Relaxed structures: amorphous Si0.7Lu0.3O1.13N0.48 on 4H-SiC

The learned potential PET-MAD made the insulator by melting and quenching. DFT then relaxed each cell, the stacks only partly.

A periodic stack with two interfaces, and hydrogen caps where the channel is cut (C120H24Lu12N22O53Si148), relaxed in r2SCAN:
379
Lattice="9.2284 5.328 0 -9.2284 5.328 0 0 0 44.6798" pbc="T T T"
Si -0.029 5.342 0.045
Si 6.155 5.369 0.012
Si 1.515 2.679 0.1
Si 4.617 2.677 0.056
Si -6.132 5.37 0.134
Si 4.605 7.979 0.065
C -0.017 1.766 0.575
C -7.673 4.432 0.597
C -4.609 4.447 0.619
C -1.543 4.438 0.602
C 1.514 4.455 0.644
C 4.594 4.47 0.55
C 7.696 4.467 0.586
C -3.076 7.129 0.628
C -0.022 7.118 0.645
C 3.067 7.092 0.644
C -3.084 1.783 0.675
C 3.078 1.805 0.718
Si -3.073 1.776 2.524
Si -0.011 1.771 2.487
Si -4.609 4.439 2.52
Si -1.537 4.436 2.494
Si 1.533 4.445 2.526
Si 7.693 4.448 2.496
Si 4.608 4.451 2.496
Si -3.072 7.108 2.511
Si -0.007 7.106 2.517
Si 3.075 7.096 2.518
Si 1.538 9.762 2.51
Si 3.078 1.78 2.565
C -1.538 0.888 3.142
C 1.538 0.888 3.142
C -6.152 3.552 3.142
C -3.076 3.552 3.142
C 0 3.552 3.142
C 3.076 3.552 3.142
C 6.152 3.552 3.142
C -4.614 6.216 3.142
C -1.538 6.216 3.142
C 1.538 6.216 3.142
C 4.614 6.216 3.142
C 0 8.88 3.142
Si -1.538 0.888 5.036
Si 1.538 0.888 5.036
Si -6.152 3.552 5.036
Si -3.076 3.552 5.036
Si 0 3.552 5.036
Si 3.076 3.552 5.036
Si 6.152 3.552 5.036
Si -4.614 6.216 5.036
Si -1.538 6.216 5.036
Si 1.538 6.216 5.036
Si 4.614 6.216 5.036
Si 0 8.88 5.036
C -3.076 1.776 5.666
C 0 1.776 5.666
C 3.076 1.776 5.666
C -7.69 4.44 5.666
C -4.614 4.44 5.666
C -1.538 4.44 5.666
C 1.538 4.44 5.666
C 4.614 4.44 5.666
C 7.69 4.44 5.666
C -3.076 7.104 5.666
C 0 7.104 5.666
C 3.076 7.104 5.666
Si -3.076 1.776 7.554
Si 0 1.776 7.554
Si 3.076 1.776 7.554
Si -7.69 4.44 7.554
Si -4.614 4.44 7.554
Si -1.538 4.44 7.554
Si 1.538 4.44 7.554
Si 4.614 4.44 7.554
Si 7.69 4.44 7.554
Si -3.076 7.104 7.554
Si 0 7.104 7.554
Si 3.076 7.104 7.554
C 0 0 8.178
C -4.614 2.664 8.178
C -1.538 2.664 8.178
C 1.538 2.664 8.178
C 4.614 2.664 8.178
C -6.152 5.328 8.178
C -3.076 5.328 8.178
C 0 5.328 8.178
C 3.076 5.328 8.178
C 6.152 5.328 8.178
C -1.538 7.992 8.178
C 1.538 7.992 8.178
Si 0 0 10.071
Si -4.614 2.664 10.071
Si -1.538 2.664 10.071
Si 1.538 2.664 10.071
Si 4.614 2.664 10.071
Si -6.152 5.328 10.071
Si -3.076 5.328 10.071
Si 0 5.328 10.071
Si 3.076 5.328 10.071
Si 6.152 5.328 10.071
Si -1.538 7.992 10.071
Si 1.538 7.992 10.071
C -3.076 1.776 10.702
C 0 1.776 10.702
C 3.076 1.776 10.702
C -7.69 4.44 10.702
C -4.614 4.44 10.702
C -1.538 4.44 10.702
C 1.538 4.44 10.702
C 4.614 4.44 10.702
C 7.69 4.44 10.702
C -3.076 7.104 10.702
C 0 7.104 10.702
C 3.076 7.104 10.702
H -3.076 1.776 11.772
H 0 1.776 11.772
H 3.076 1.776 11.772
H -7.69 4.44 11.772
H -4.614 4.44 11.772
H -1.538 4.44 11.772
H 1.538 4.44 11.772
H 4.614 4.44 11.772
H 7.69 4.44 11.772
H -3.076 7.104 11.772
H 0 7.104 11.772
H 3.076 7.104 11.772
H -3.076 1.776 15.632
H 0 1.776 15.632
H 3.076 1.776 15.632
H -7.69 4.44 15.632
H -4.614 4.44 15.632
H -1.538 4.44 15.632
H 1.538 4.44 15.632
H 4.614 4.44 15.632
H 7.69 4.44 15.632
H -3.076 7.104 15.632
H 0 7.104 15.632
H 3.076 7.104 15.632
C -3.076 1.776 16.702
C 0 1.776 16.702
C 3.076 1.776 16.702
C -7.69 4.44 16.702
C -4.614 4.44 16.702
C -1.538 4.44 16.702
C 1.538 4.44 16.702
C 4.614 4.44 16.702
C 7.69 4.44 16.702
C -3.076 7.104 16.702
C 0 7.104 16.702
C 3.076 7.104 16.702
Si 0 0 17.333
Si -4.614 2.664 17.333
Si -1.538 2.664 17.333
Si 1.538 2.664 17.333
Si 4.614 2.664 17.333
Si -6.152 5.328 17.333
Si -3.076 5.328 17.333
Si 0 5.328 17.333
Si 3.076 5.328 17.333
Si 6.152 5.328 17.333
Si -1.538 7.992 17.333
Si 1.538 7.992 17.333
C 0 0 19.227
C -4.614 2.664 19.227
C -1.538 2.664 19.227
C 1.538 2.664 19.227
C 4.614 2.664 19.227
C -6.152 5.328 19.227
C -3.076 5.328 19.227
C 0 5.328 19.227
C 3.076 5.328 19.227
C 6.152 5.328 19.227
C -1.538 7.992 19.227
C 1.538 7.992 19.227
Si -3.076 1.776 19.85
Si 0 1.776 19.85
Si 3.076 1.776 19.85
Si -7.69 4.44 19.85
Si -4.614 4.44 19.85
Si -1.538 4.44 19.85
Si 1.538 4.44 19.85
Si 4.614 4.44 19.85
Si 7.69 4.44 19.85
Si -3.076 7.104 19.85
Si 0 7.104 19.85
Si 3.076 7.104 19.85
C -3.076 1.776 21.738
C 0 1.776 21.738
C 3.076 1.776 21.738
C -7.69 4.44 21.738
C -4.614 4.44 21.738
C -1.538 4.44 21.738
C 1.538 4.44 21.738
C 4.614 4.44 21.738
C 7.69 4.44 21.738
C -3.076 7.104 21.738
C 0 7.104 21.738
C 3.076 7.104 21.738
Si -1.538 0.888 22.369
Si 1.538 0.888 22.369
Si -6.152 3.552 22.369
Si -3.076 3.552 22.369
Si 0 3.552 22.369
Si 3.076 3.552 22.369
Si 6.152 3.552 22.369
Si -4.614 6.216 22.369
Si -1.538 6.216 22.369
Si 1.538 6.216 22.369
Si 4.614 6.216 22.369
Si 0 8.88 22.369
C -1.538 0.888 24.262
C 1.538 0.888 24.262
C -6.152 3.552 24.262
C -3.076 3.552 24.262
C 0 3.552 24.262
C 3.076 3.552 24.262
C 6.152 3.552 24.262
C -4.614 6.216 24.262
C -1.538 6.216 24.262
C 1.538 6.216 24.262
C 4.614 6.216 24.262
C 0 8.88 24.262
Si 0 1.77 24.874
Si 3.068 1.771 24.899
Si -7.689 4.439 24.902
Si -4.622 4.446 24.904
Si -1.539 4.449 24.89
Si 1.553 4.447 24.918
Si 4.616 4.436 24.873
Si -3.073 7.103 24.88
Si -0.001 7.087 24.887
Si 3.082 7.096 24.866
Si 6.14 7.103 24.894
Si -1.524 9.762 24.894
C -0.015 1.765 26.734
C 4.655 4.418 26.737
C -3.068 7.102 26.747
C 3.098 7.086 26.739
C 3.05 1.768 26.786
C -1.554 4.447 26.764
C -4.635 4.458 26.814
C 1.594 4.461 26.844
C 0.012 7.048 26.773
C 6.115 7.09 26.821
C -1.49 9.741 26.792
C 1.541 9.743 26.805
Si -1.561 2.661 27.313
Si 1.54 7.942 27.296
Si -4.612 7.972 27.347
Si -4.66 2.698 27.379
Si 1.507 2.675 27.383
Si -9.211 5.329 27.432
Si 3.21 5.328 27.448
Si 6.199 5.272 27.364
Si -3.091 5.352 27.408
Si -1.511 7.94 27.394
Si -6.183 5.341 27.521
Si 0 5.268 27.492
O -1.52 2.722 28.933
O 4.601 2.674 28.957
O 6.324 5.11 28.974
O -3.26 5.455 29.037
O -1.418 7.746 29
O 1.661 7.661 28.953
O 0.189 0.132 29.092
N 1.285 2.613 29.137
O 4.2 8.16 29.079
N -0.035 5.037 29.212
N 3.615 5.55 29.224
N -6.327 5.453 29.253
Si 1.483 0.935 29.742
Si -0.297 3.438 29.739
Si 3.049 7.091 29.72
Si 5.348 5.503 30.212
Lu 0.171 6.849 30.418
Lu 3.205 3.268 30.507
Lu -4.456 4.611 30.461
Lu -3.031 7.529 30.454
N 5.815 6.89 30.996
O 5.081 4.145 31.073
O 2.458 7.043 31.193
O 1.555 1.492 31.316
N -0.702 2.98 31.373
O -4.984 6.673 31.388
O -2.464 5.523 31.544
O -1.28 8.058 31.477
Si -2.052 1.823 31.943
O 1.825 4.011 32.031
Si 0.795 2.731 32.172
O -0.976 0.593 32.282
O 0.309 6.484 32.603
Si -5.434 6.131 32.882
O -6.647 5.129 33.028
Si -0.856 7.594 32.978
Si -2.551 5.574 33.176
O -4.153 5.199 33.323
Lu 2.274 6.071 33.342
O -0.013 8.948 33.395
N -2.703 2.264 33.521
O 3.558 7.904 33.514
Si 8.14 4.938 33.571
O 0.724 2.419 33.737
O 3.595 2.15 33.761
N 6.645 4.387 33.837
N -2.091 7.01 33.916
O -1.722 4.6 34.243
Si 4.934 7.485 34.236
Lu 1.893 9.112 34.479
O 4.619 5.954 34.737
Si -2.136 3.172 34.858
N -0.127 0.137 34.98
Si 5.682 4.676 35.123
Si 0.446 1.75 35.169
N 1.634 7.025 35.22
Si 3.668 2.2 35.384
N -3.806 3.283 35.518
O -0.844 2.636 35.736
O -4.532 6.217 35.766
N 4.482 3.577 35.859
N 2.032 1.665 36
Lu -2.232 6.812 36.169
Si -4.481 4.628 36.325
O -0.502 8.317 36.301
Si -0.86 9.988 36.387
N 6.719 4.955 36.539
O -6.152 4.509 36.591
Si 0.672 7.067 36.551
O -0.377 5.845 36.894
Si -7.262 5.716 37.19
O -3.265 5.012 37.382
N -8.853 5.112 37.497
Lu 5.118 4.284 37.856
O -2.697 7.835 38.012
O 1.364 7.122 38.123
Lu 0.472 4.86 38.786
N -7.048 6.023 38.846
O 4.437 6.037 38.757
Si -2.834 4.443 38.929
O -3.983 3.301 39.036
O 1.995 3.459 39.026
O -1.328 3.918 38.972
Si -8.664 5.193 39.221
O -4.848 7.812 39.155
Si 2.788 2.153 39.477
Si -3.244 7.328 39.45
Si 4.618 7.293 39.698
Si 1.522 7.566 39.716
N -2.981 5.77 39.952
O -0.61 0.529 40.07
N 0.801 9.057 40.096
O 3.109 7.809 40.215
N 0.917 6.226 40.645
O -2.564 8.273 40.594
O 5.64 6.903 40.914
O 2.825 1.74 41.043
Lu 7.731 4.592 41.566
Lu -1.74 6.321 41.75
Lu 1.951 9.523 41.908
Si 1.411 6.21 42.307
Si -3.174 1.883 42.449
Si 3.04 1.914 42.589
N -1.763 2.587 42.895
O 2.703 5.389 42.971
O 0.054 5.482 43.038
O 6.176 5.546 43.003
N 1.546 7.782 42.965
O -1.547 8.091 43.017
O 0.174 10.428 42.953
O 4.405 2.611 43.082
O -3.037 5.463 43.054
O -6.143 5.645 43.126
O 4.673 7.854 43.101
O 1.711 2.62 43.15
Si -1.57 2.666 44.553
Si -9.199 5.316 44.596
Si -3.067 5.348 44.649
Si 3.015 5.345 44.619
Si -1.541 8.021 44.654
Si 1.533 7.953 44.673

A periodic stack with two interfaces, and hydrogen caps where the channel is cut (C120H24Lu12N22O53Si148), relaxed in r2SCAN:
379
Lattice="9.2284 5.328 0 -9.2284 5.328 0 0 0 45.4549" pbc="T T T"
Si 3.062 5.346 0.013
Si -3.111 5.351 0.015
Si -4.634 2.724 0.1
Si -6.169 5.34 0.068
Si -4.591 7.998 0.104
Si -1.545 8.028 0.066
Si 1.567 7.979 0.083
C -0.015 1.765 0.414
C -1.538 4.434 0.477
C 3.071 1.791 0.617
C 1.516 4.418 0.594
C 4.603 4.447 0.63
C 7.65 4.489 0.603
C 1.518 9.776 0.612
C -3.093 1.804 0.664
C -4.635 4.484 0.706
C -3.063 7.11 0.685
C -0.006 7.121 0.652
C 3.091 7.11 0.7
Si -0.006 1.776 2.439
Si -3.074 1.779 2.523
Si 3.073 1.781 2.517
Si -1.533 4.433 2.461
Si 1.531 4.43 2.486
Si 4.613 4.445 2.523
Si 7.683 4.455 2.505
Si -3.072 7.101 2.547
Si 0 7.101 2.524
Si 3.081 7.101 2.546
Si 1.532 9.769 2.515
Si -4.617 4.448 2.553
C -1.538 0.888 3.142
C 1.538 0.888 3.142
C -6.152 3.552 3.142
C -3.076 3.552 3.142
C 0 3.552 3.142
C 3.076 3.552 3.142
C 6.152 3.552 3.142
C -4.614 6.216 3.142
C -1.538 6.216 3.142
C 1.538 6.216 3.142
C 4.614 6.216 3.142
C 0 8.88 3.142
Si -1.538 0.888 5.036
Si 1.538 0.888 5.036
Si -6.152 3.552 5.036
Si -3.076 3.552 5.036
Si 0 3.552 5.036
Si 3.076 3.552 5.036
Si 6.152 3.552 5.036
Si -4.614 6.216 5.036
Si -1.538 6.216 5.036
Si 1.538 6.216 5.036
Si 4.614 6.216 5.036
Si 0 8.88 5.036
C -3.076 1.776 5.666
C 0 1.776 5.666
C 3.076 1.776 5.666
C -7.69 4.44 5.666
C -4.614 4.44 5.666
C -1.538 4.44 5.666
C 1.538 4.44 5.666
C 4.614 4.44 5.666
C 7.69 4.44 5.666
C -3.076 7.104 5.666
C 0 7.104 5.666
C 3.076 7.104 5.666
Si -3.076 1.776 7.554
Si 0 1.776 7.554
Si 3.076 1.776 7.554
Si -7.69 4.44 7.554
Si -4.614 4.44 7.554
Si -1.538 4.44 7.554
Si 1.538 4.44 7.554
Si 4.614 4.44 7.554
Si 7.69 4.44 7.554
Si -3.076 7.104 7.554
Si 0 7.104 7.554
Si 3.076 7.104 7.554
C 0 0 8.178
C -4.614 2.664 8.178
C -1.538 2.664 8.178
C 1.538 2.664 8.178
C 4.614 2.664 8.178
C -6.152 5.328 8.178
C -3.076 5.328 8.178
C 0 5.328 8.178
C 3.076 5.328 8.178
C 6.152 5.328 8.178
C -1.538 7.992 8.178
C 1.538 7.992 8.178
Si 0 0 10.071
Si -4.614 2.664 10.071
Si -1.538 2.664 10.071
Si 1.538 2.664 10.071
Si 4.614 2.664 10.071
Si -6.152 5.328 10.071
Si -3.076 5.328 10.071
Si 0 5.328 10.071
Si 3.076 5.328 10.071
Si 6.152 5.328 10.071
Si -1.538 7.992 10.071
Si 1.538 7.992 10.071
C -3.076 1.776 10.702
C 0 1.776 10.702
C 3.076 1.776 10.702
C -7.69 4.44 10.702
C -4.614 4.44 10.702
C -1.538 4.44 10.702
C 1.538 4.44 10.702
C 4.614 4.44 10.702
C 7.69 4.44 10.702
C -3.076 7.104 10.702
C 0 7.104 10.702
C 3.076 7.104 10.702
H -3.076 1.776 11.772
H 0 1.776 11.772
H 3.076 1.776 11.772
H -7.69 4.44 11.772
H -4.614 4.44 11.772
H -1.538 4.44 11.772
H 1.538 4.44 11.772
H 4.614 4.44 11.772
H 7.69 4.44 11.772
H -3.076 7.104 11.772
H 0 7.104 11.772
H 3.076 7.104 11.772
H -3.076 1.776 15.632
H 0 1.776 15.632
H 3.076 1.776 15.632
H -7.69 4.44 15.632
H -4.614 4.44 15.632
H -1.538 4.44 15.632
H 1.538 4.44 15.632
H 4.614 4.44 15.632
H 7.69 4.44 15.632
H -3.076 7.104 15.632
H 0 7.104 15.632
H 3.076 7.104 15.632
C -3.076 1.776 16.702
C 0 1.776 16.702
C 3.076 1.776 16.702
C -7.69 4.44 16.702
C -4.614 4.44 16.702
C -1.538 4.44 16.702
C 1.538 4.44 16.702
C 4.614 4.44 16.702
C 7.69 4.44 16.702
C -3.076 7.104 16.702
C 0 7.104 16.702
C 3.076 7.104 16.702
Si 0 0 17.333
Si -4.614 2.664 17.333
Si -1.538 2.664 17.333
Si 1.538 2.664 17.333
Si 4.614 2.664 17.333
Si -6.152 5.328 17.333
Si -3.076 5.328 17.333
Si 0 5.328 17.333
Si 3.076 5.328 17.333
Si 6.152 5.328 17.333
Si -1.538 7.992 17.333
Si 1.538 7.992 17.333
C 0 0 19.227
C -4.614 2.664 19.227
C -1.538 2.664 19.227
C 1.538 2.664 19.227
C 4.614 2.664 19.227
C -6.152 5.328 19.227
C -3.076 5.328 19.227
C 0 5.328 19.227
C 3.076 5.328 19.227
C 6.152 5.328 19.227
C -1.538 7.992 19.227
C 1.538 7.992 19.227
Si -3.076 1.776 19.85
Si 0 1.776 19.85
Si 3.076 1.776 19.85
Si -7.69 4.44 19.85
Si -4.614 4.44 19.85
Si -1.538 4.44 19.85
Si 1.538 4.44 19.85
Si 4.614 4.44 19.85
Si 7.69 4.44 19.85
Si -3.076 7.104 19.85
Si 0 7.104 19.85
Si 3.076 7.104 19.85
C -3.076 1.776 21.738
C 0 1.776 21.738
C 3.076 1.776 21.738
C -7.69 4.44 21.738
C -4.614 4.44 21.738
C -1.538 4.44 21.738
C 1.538 4.44 21.738
C 4.614 4.44 21.738
C 7.69 4.44 21.738
C -3.076 7.104 21.738
C 0 7.104 21.738
C 3.076 7.104 21.738
Si -1.538 0.888 22.369
Si 1.538 0.888 22.369
Si -6.152 3.552 22.369
Si -3.076 3.552 22.369
Si 0 3.552 22.369
Si 3.076 3.552 22.369
Si 6.152 3.552 22.369
Si -4.614 6.216 22.369
Si -1.538 6.216 22.369
Si 1.538 6.216 22.369
Si 4.614 6.216 22.369
Si 0 8.88 22.369
C -1.538 0.888 24.262
C 1.538 0.888 24.262
C -6.152 3.552 24.262
C -3.076 3.552 24.262
C 0 3.552 24.262
C 3.076 3.552 24.262
C 6.152 3.552 24.262
C -4.614 6.216 24.262
C -1.538 6.216 24.262
C 1.538 6.216 24.262
C 4.614 6.216 24.262
C 0 8.88 24.262
Si 3.072 7.1 24.843
Si 0.002 1.777 24.914
Si -7.689 4.448 24.903
Si -4.607 4.441 24.889
Si -1.537 4.432 24.868
Si 1.54 4.436 24.884
Si 4.611 4.436 24.92
Si -6.153 7.101 24.914
Si -3.076 7.1 24.895
Si 0.001 7.101 24.869
Si 6.155 7.096 24.904
Si -1.54 9.762 24.93
C -1.531 4.415 26.728
C 0.012 7.089 26.739
C 3.057 7.096 26.688
C -0.001 1.776 26.813
C -7.684 4.448 26.802
C -4.588 4.422 26.794
C 1.538 4.432 26.771
C 4.603 4.431 26.843
C -6.148 7.093 26.791
C -3.068 7.088 26.774
C 6.15 7.077 26.82
C -1.535 9.745 26.892
Si -0.007 5.303 27.319
Si 1.531 7.993 27.329
Si 4.575 7.959 27.285
Si 0.025 0.015 27.443
Si 1.559 2.659 27.441
Si -3.031 5.31 27.356
Si 3.048 5.34 27.372
Si -1.518 7.925 27.417
Si -1.534 2.667 27.461
Si -6.123 5.329 27.468
Si 6.131 5.303 27.485
Si -4.613 7.958 27.479
O 1.57 2.797 29.047
O -0.179 5.298 28.978
O 2.906 5.616 29.016
O -1.401 7.607 29.037
O 4.324 7.824 28.969
O 1.655 7.913 28.973
O 0.098 0.097 29.078
O -1.636 2.755 29.078
O -5.957 5.293 29.056
O -2.818 5.313 29.056
O 6.057 5.357 29.149
O -4.529 7.875 29.07
Si 2.913 7.143 29.642
Si -1.473 6.155 29.794
Lu -3.333 3.02 30.319
Lu -4.761 6.292 30.451
Lu 0.943 3.909 30.61
Si 0.056 0.116 30.665
Si 6.263 5.173 30.742
O -2.567 6.609 31.097
N 7.881 4.641 31.212
O -0.478 5.686 31.218
O 3.019 7.292 31.2
O 0.006 1.707 31.296
O -7.745 4.923 31.32
O 2.774 4.627 31.539
O -4.139 4.429 31.617
N 5.968 6.617 31.609
N 5.534 3.914 31.752
O 3.51 2.075 32.02
Si 3.897 3.613 32.179
Si -1.55 6.289 32.356
Si -2.125 9.195 32.579
Si -7.605 4.662 32.913
Si -0.001 1.827 32.958
Lu 2.76 6.355 33.053
N -1.315 7.792 33.135
O 1.4 8.391 33.076
N 0.852 3.21 33.334
Si 6.336 6.487 33.272
O -1.957 5.107 33.378
O 0.571 0.411 33.549
O -1.515 2.114 33.522
Lu -3.891 4.18 33.653
O 6.874 5 33.748
O 3.478 4.099 33.807
O -6.219 4.884 33.797
Si 0.191 7.69 34.025
N 0.711 6.113 34.103
N 5.075 7.156 34.222
Si 2.163 3.312 34.411
Lu -0.45 4.389 34.829
O 2.652 1.878 35.058
O -4.29 5.737 35.136
Si -5.89 5.753 35.202
O 0.24 8.81 35.178
O -2.774 3.589 35.714
O 1.479 3.86 35.781
Si -3.774 2.199 35.887
N 4.047 8.16 36.625
Si -0.265 9.065 36.721
N -6.367 5.257 36.759
O 6.42 6.561 36.812
O 8.949 5.417 36.858
N -1.781 8.444 36.883
Si 2.612 8.889 37.042
Lu 1.607 2.139 37.163
Lu -3.909 4.747 37.154
O -0.468 2.531 37.378
Si -1.328 1.165 37.536
N 1.118 8.471 37.632
O -3.199 6.423 38.193
Si -2.511 7.913 38.216
O 2.922 3.265 38.316
O 7.747 6.046 39.116
O -3.934 4.097 39.289
N 5.533 3.336 39.356
O -1.355 7.939 39.507
Si 3.793 3.409 39.644
N 3.192 7.731 39.828
Lu 0.973 8.159 39.913
O -8.421 4.949 40.221
Lu -4.227 6.191 40.206
Si -4.721 3.281 40.474
Si 8.547 5.695 40.503
O 3.704 4.83 40.574
Si -2.456 8.595 40.602
N 3.26 2.215 40.808
Si 3.531 6.454 40.874
O -0.128 1.574 41.395
N 7.538 4.564 41.438
N -5.056 4.602 41.544
N 5.067 7.165 41.467
O 2.004 6.32 41.612
N -3.023 7.343 41.58
Lu -7.434 6.214 41.887
O 0.219 8.16 41.914
Lu 3.385 3.646 42.598
Si -0.781 9.078 42.736
Si 5.781 7.172 43.078
Si -4.719 4.543 43.181
Si 1.645 6.334 43.211
Si -3.031 7.151 43.205
O -1.965 2.443 43.647
O 1.843 2.539 43.656
O 0.257 5.585 43.745
O -0.043 10.249 43.706
N 2.955 5.406 43.78
N -3.374 5.544 43.753
O 5.83 5.665 43.801
N -1.723 8.073 43.816
N -4.518 2.966 43.857
O -6.095 5.259 43.851
O 1.671 7.81 43.923
O -4.411 7.991 43.871
Si -1.62 2.633 45.277
Si 1.566 2.657 45.301
Si 0.025 5.366 45.382
Si 6.082 5.396 45.438
Si -0.029 10.595 45.356
